Relaxed structures: C2/m ZnV2O6(001) on Fd-3m Si(111)

4 cells of ZnV2O6(001) on 5 of Si(111), with [130] along [1-21]; the film is strained by +4.1% and −4.7% in the plane and +1.1% along its normal. The learned potential PET-MAD placed the film on the substrate, for up to three pairs of terminations. DFT then relaxed up to 6 Å on each side of the interface, with the rest of the substrate held and the rest of the film rigid, and the same atoms of each slab alone.

The interface (5 H, 96 O, 80 Si, 32 V and 16 Zn atoms), relaxed in r2SCAN+rVV10:
229
Lattice="0 6.6516 0 -9.6007 -3.3258 0 0 0 64" pbc="T T F"
H -9.589 -3.32 7.063
H -7.669 0.006 7.063
H -3.829 0.006 7.063
H -5.749 3.332 7.063
H -1.909 3.332 7.063
Si -9.592 -3.322 8.557
Si -7.672 0.004 8.557
Si -3.832 0.004 8.557
Si -5.752 3.33 8.557
Si -1.911 3.33 8.557
Si -7.673 -2.215 9.313
Si -9.593 1.111 9.313
Si -5.753 1.111 9.313
Si -1.913 1.111 9.313
Si -3.833 4.437 9.313
Si -7.671 -2.214 11.662
Si -9.591 1.112 11.662
Si -5.751 1.112 11.662
Si -1.911 1.112 11.662
Si -3.831 4.438 11.662
Si -9.591 -1.106 12.441
Si -5.751 -1.106 12.441
Si -7.671 2.22 12.441
Si -3.831 2.22 12.441
Si -1.911 5.546 12.441
Si -5.76 -1.109 14.788
Si -7.681 2.217 14.788
Si -3.84 2.217 14.788
Si 0 2.217 14.788
Si -1.92 5.543 14.788
Si -7.681 0 15.572
Si -3.84 0 15.572
Si 0 0 15.572
Si -5.76 3.326 15.572
Si -1.92 3.326 15.572
Si -7.681 0 17.924
Si -3.84 0 17.924
Si 0 0 17.924
Si -5.76 3.326 17.924
Si -1.92 3.326 17.924
Si -7.681 -2.217 18.708
Si -5.76 1.109 18.708
Si -1.92 1.109 18.708
Si -3.84 4.434 18.708
Si 0 4.434 18.708
Si -7.681 -2.217 21.059
Si -5.76 1.109 21.059
Si -1.92 1.109 21.059
Si -3.84 4.434 21.059
Si 0 4.434 21.059
Si -5.76 -1.109 21.843
Si -7.681 2.217 21.843
Si -3.84 2.217 21.843
Si 0 2.217 21.843
Si -1.92 5.543 21.843
Si -5.76 -1.109 24.195
Si -7.681 2.217 24.195
Si -3.84 2.217 24.195
Si 0 2.217 24.195
Si -1.92 5.543 24.195
Si -7.681 0 24.979
Si -3.84 0 24.979
Si 0 0 24.979
Si -5.76 3.326 24.979
Si -1.92 3.326 24.979
Si -7.671 -0.007 27.336
Si -0.008 0.004 27.306
Si -5.73 3.28 27.35
Si -1.927 3.334 27.306
Si -3.857 0.015 27.369
Si -7.659 -2.253 28.032
Si -0.016 4.438 28.05
Si -1.911 1.139 28.11
Si -3.816 4.441 28.127
Si -5.787 1.076 28.251
Si -7.68 -2.377 30.34
Si -0.015 4.467 30.377
Si -1.859 1.199 30.478
Si -3.787 4.447 30.495
Si -5.884 1.016 30.68
Si -9.405 -1.044 31.148
Si -3.881 2.175 31.21
Si -1.871 5.66 31.248
Si -5.8 -1.323 31.272
Si -7.837 2.182 31.439
O -8.795 -0.862 32.664
O -5.805 -1.96 32.826
O -1.598 -0.516 32.888
O -3.885 2.196 32.929
V -9.329 2.357 33.475
V -2.606 0.966 33.79
V -4.752 3.663 33.824
V -8.159 0.028 34.082
O -6.563 0.56 34.198
O -8.322 3.368 34.237
O -1.463 2.025 34.26
O -3.49 4.592 34.33
O -9.593 1.036 34.657
O -3.575 0.517 35.088
O -5.551 3.084 35.133
O -8.377 -0.961 35.496
Zn -5.618 1.113 35.838
Zn -0.709 2.803 35.979
Zn -8.005 3.826 36.075
Zn -3.379 5.379 36.121
O -5.31 -0.858 36.601
O -0.479 0.726 36.633
O -7.635 1.747 36.649
O -2.696 3.345 36.611
O -4.663 1.747 37.524
O -2.37 -0.772 37.683
O -9.553 0.128 37.693
O -7.139 -2.435 37.75
V -3.429 2.76 38.007
V -5.877 -1.396 38.099
V -1.085 0.235 38.099
V -8.261 1.126 38.067
O -6.88 0.036 38.61
O -2.095 1.677 38.615
O -4.47 4.179 38.574
O -9.303 2.515 38.66
O -9.467 -1.967 39.421
O -4.667 -0.304 39.421
O -7.067 2.19 39.421
O -2.267 3.853 39.421
V -5.681 1.117 39.965
V -0.88 2.78 39.965
V -8.081 3.611 39.965
V -3.28 5.274 39.965
O -6.827 -1.994 40.363
O -2.027 -0.331 40.363
O -9.227 0.5 40.363
O -4.427 2.163 40.363
O -6.266 0.545 41.426
O -1.465 2.208 41.426
O -8.666 3.039 41.426
O -3.865 4.702 41.426
Zn -6.007 -1.429 42.072
Zn -1.207 0.234 42.072
Zn -8.408 1.066 42.072
Zn -3.607 2.729 42.072
O -8.162 -0.903 42.72
O -3.362 0.76 42.72
O -5.762 3.255 42.72
O -0.962 4.918 42.72
O -5.198 -0.858 43.786
O -0.398 0.805 43.786
O -7.598 1.636 43.786
O -2.798 3.299 43.786
V -8.745 -1.472 44.181
V -3.945 0.191 44.181
V -6.345 2.686 44.181
V -1.545 4.348 44.181
O -7.355 -2.546 44.724
O -2.555 -0.883 44.724
O -4.955 1.611 44.724
O -0.154 3.274 44.724
O -7.491 -0.37 45.483
O -2.69 1.293 45.483
O -5.091 3.788 45.483
O -0.29 5.45 45.483
V -6.104 -1.443 46.027
V -1.304 0.22 46.027
V -8.505 1.051 46.027
V -3.704 2.714 46.027
O -4.851 -0.397 46.425
O -0.051 1.266 46.425
O -7.251 2.098 46.425
O -2.451 3.761 46.425
O -6.689 -2.015 47.487
O -1.889 -0.352 47.487
O -9.09 0.479 47.487
O -4.289 2.142 47.487
Zn -8.831 -1.494 48.133
Zn -4.031 0.169 48.133
Zn -6.431 2.663 48.133
Zn -1.631 4.326 48.133
O -6.186 0.695 48.781
O -1.385 2.358 48.781
O -8.586 3.189 48.781
O -3.785 4.852 48.781
O -8.022 -0.924 49.847
O -3.221 0.739 49.847
O -5.622 3.234 49.847
O -0.821 4.896 49.847
V -6.769 0.126 50.242
V -1.969 1.789 50.242
V -9.169 2.62 50.242
V -4.369 4.283 50.242
O -5.379 -0.949 50.786
O -0.578 0.714 50.786
O -7.779 1.546 50.786
O -2.978 3.209 50.786
O -5.514 1.228 51.544
O -0.714 2.891 51.544
O -7.915 3.722 51.544
O -3.114 5.385 51.544
V -8.948 -1.524 52.108
V -4.148 0.138 52.108
V -6.548 2.633 52.108
V -1.748 4.296 52.108
O -7.689 -0.492 52.519
O -2.888 1.171 52.519
O -5.288 3.666 52.519
O -0.488 5.329 52.519
O -9.56 -2.078 53.545
O -4.76 -0.415 53.545
O -7.16 2.079 53.545
O -2.36 3.742 53.545
Zn -6.947 0.106 54.232
Zn -2.146 1.769 54.232
Zn -9.347 2.6 54.232
Zn -4.547 4.263 54.232
O -6.603 -1.828 54.961
O -1.802 -0.165 54.961
O -9.003 0.667 54.961
O -4.202 2.33 54.961
O -6.054 0.692 55.881
O -1.253 2.355 55.881
O -8.454 3.187 55.881
O -3.654 4.85 55.881
V -7.291 -2.424 56.362
V -2.491 -0.761 56.362
V -4.891 1.734 56.362
V -0.09 3.396 56.362
O -8.325 -1.008 57.014
O -3.525 0.655 57.014
O -5.925 3.15 57.014
O -1.125 4.812 57.014

The strained slab of C2/m ZnV2O6(001) alone (96 O, 32 V and 16 Zn atoms), relaxed in r2SCAN+rVV10:
144
Lattice="0 6.6516 0 -9.6007 -3.3258 0 0 0 38.4" pbc="T T F"
O -6.433 -1.913 7.286
O -1.634 -0.249 7.286
O -8.835 0.583 7.288
O -4.035 2.246 7.285
V -7.46 -0.49 7.928
V -2.66 1.173 7.927
V -5.06 3.668 7.928
V -0.26 5.33 7.929
O -6.293 0.554 8.396
O -1.493 2.218 8.395
O -8.694 3.049 8.398
O -3.893 4.712 8.397
O -8.136 -1.082 9.335
O -3.338 0.583 9.334
O -5.739 3.076 9.334
O -0.94 4.741 9.335
Zn -5.407 1.129 10.056
Zn -0.616 2.794 10.059
Zn -7.802 3.623 10.054
Zn -3.008 5.287 10.057
O -5.185 -0.833 10.733
O -0.389 0.832 10.734
O -7.584 1.661 10.733
O -2.783 3.323 10.734
O -7.069 -2.418 11.763
O -2.27 -0.755 11.764
O -9.47 0.077 11.763
O -4.67 1.74 11.763
V -5.809 -1.391 12.169
V -1.009 0.272 12.169
V -8.209 1.104 12.169
V -3.409 2.766 12.17
O -6.84 0.023 12.725
O -2.041 1.685 12.727
O -9.24 2.518 12.724
O -4.44 4.18 12.725
O -9.429 -1.971 13.536
O -4.629 -0.308 13.536
O -7.029 2.186 13.536
O -2.228 3.849 13.536
V -5.642 1.113 14.08
V -0.842 2.776 14.08
V -8.043 3.607 14.08
V -3.242 5.27 14.08
O -6.789 -1.998 14.478
O -1.989 -0.335 14.478
O -9.189 0.496 14.478
O -4.389 2.159 14.478
O -6.227 0.541 15.541
O -1.427 2.204 15.541
O -8.627 3.035 15.541
O -3.827 4.698 15.541
Zn -5.969 -1.433 16.187
Zn -1.169 0.23 16.187
Zn -8.369 1.062 16.187
Zn -3.569 2.725 16.187
O -8.124 -0.907 16.835
O -3.323 0.756 16.835
O -5.724 3.251 16.835
O -0.923 4.914 16.835
O -5.16 -0.862 17.901
O -0.359 0.801 17.901
O -7.56 1.632 17.901
O -2.759 3.295 17.901
V -8.707 -1.476 18.295
V -3.907 0.187 18.295
V -6.307 2.682 18.295
V -1.507 4.345 18.295
O -4.917 1.607 18.839
O -0.116 3.27 18.839
O -7.317 4.102 18.839
O -2.516 5.764 18.839
O -7.452 -0.374 19.598
O -2.652 1.289 19.598
O -5.052 3.784 19.598
O -0.252 5.447 19.598
V -6.066 -1.447 20.142
V -1.266 0.216 20.142
V -8.466 1.047 20.142
V -3.666 2.71 20.142
O -4.813 -0.401 20.54
O -0.012 1.262 20.54
O -7.213 2.094 20.54
O -2.412 3.757 20.54
O -6.651 -2.019 21.602
O -1.851 -0.356 21.602
O -9.051 0.475 21.602
O -4.251 2.138 21.602
Zn -8.793 -1.498 22.248
Zn -3.993 0.165 22.248
Zn -6.393 2.659 22.248
Zn -1.592 4.322 22.248
O -6.147 0.691 22.896
O -1.347 2.354 22.896
O -8.547 3.185 22.896
O -3.747 4.848 22.896
O -7.984 -0.928 23.962
O -3.183 0.735 23.962
O -5.583 3.23 23.962
O -0.783 4.893 23.962
V -6.731 0.122 24.357
V -1.93 1.785 24.357
V -9.131 2.616 24.357
V -4.33 4.279 24.357
O -5.34 -0.952 24.901
O -0.54 0.71 24.901
O -7.74 1.542 24.901
O -2.94 3.205 24.901
O -5.476 1.224 25.659
O -0.676 2.887 25.659
O -7.876 3.718 25.659
O -3.076 5.381 25.659
V -8.91 -1.528 26.223
V -4.11 0.134 26.223
V -6.51 2.629 26.223
V -1.71 4.292 26.223
O -7.65 -0.496 26.634
O -2.85 1.167 26.634
O -5.25 3.662 26.634
O -0.45 5.324 26.634
O -9.522 -2.082 27.66
O -4.721 -0.419 27.66
O -7.122 2.075 27.66
O -2.321 3.738 27.66
Zn -6.909 0.102 28.347
Zn -2.108 1.765 28.347
Zn -9.309 2.597 28.347
Zn -4.508 4.259 28.347
O -6.564 -1.832 29.076
O -1.764 -0.169 29.076
O -8.964 0.663 29.076
O -4.164 2.326 29.076
O -6.016 0.688 29.996
O -1.215 2.351 29.996
O -8.416 3.183 29.996
O -3.615 4.846 29.996
V -7.253 -2.428 30.477
V -2.452 -0.765 30.477
V -4.853 1.73 30.477
V -0.052 3.392 30.477
O -8.287 -1.012 31.129
O -3.486 0.651 31.129
O -5.887 3.146 31.129
O -1.086 4.809 31.129
